Crystal record: CuAg3Au4O8 (Pm)

This crystal was modelled from AuO (C2/m; itself a constructed crystal) by making a 2 + 2 superlattice of Au and Ag (100) planes, then replacing 25% of the Ag by Cu in an ordered pattern.

How was it computed?
rev-vdW-DF2: plane-wave DFT (VASP), gave the structure

Computing times, on virtual CPUs of a shared Intel Xeon server
Method | k-points | One run
rev-vdW-DF2 (VASP) | 10×5×3 | not given
PBEsol+DMFT (w2dynamics) | 12×6×4 | 15 min on 16 CPUs
One run is the wall time to compute the 16-atom cell from scratch, at fixed geometry with those k-points, plus any analysis of its bands, orbitals and charges, which differs between methods. DMFT's k-points and times are for primitive cells, which can have fewer atoms, and one run covers its bands and all the iterations of its loop.

The density of states is a broadened average over interpolated bands, and can be 20% or more from the value at the Fermi level itself.

Where are the atoms?
The crystal is monoclinic (Pm). Its primitive cell in extended XYZ format, in Å:
16
Lattice="3.0874 0 0 0 6.0837 -0.1842 0 -1.8925 12.3602" pbc="T T T"
O 0 4.808 0.555
O 0 3.379 6.661
O 1.544 3.308 3.532
O 1.544 2.576 9.919
O 1.544 1.018 1.988
O 1.544 0.246 8.615
O 0 1.053 5.33
O 0 0.319 11.937
Cu 0 0.501 0.257
Au 0 -0.859 6
Au 1.544 4.479 9.249
Au 1.544 2.206 6.018
Au 0 1.419 9.248
Ag 1.544 5.279 2.891
Ag 1.544 3.504 0.078
Ag 0 2.184 2.769

What is known of its stability?
Its rev-vdW-DF2 energy of mixing from AgAuO2 and CuAuO2 in the P21/m structure is +15 meV/atom.

What does the calculation predict?
Property | rev-vdW-DF2
Formation energy (eV/atom) | −0.182
Volume per atom (Å³) | 14.44
Density of states within 0.4 eV of E_F (states/eV per atom) | 0.31

It has no band gap in rev-vdW-DF2, and the states at the Fermi level are mainly O p, Au d and Ag d. Dynamical mean-field theory (PBEsol+DMFT in w2dynamics; U = 9.4 eV and J = 0.98 eV on Cu d; a static U of 8 eV on O p) describes the paramagnet at 600 K. Such results depend on U and J, and some true Mott insulators stay metals. The paramagnet is a Fermi liquid. It has a mass enhancement of 1.0 and no large unscreened d moment.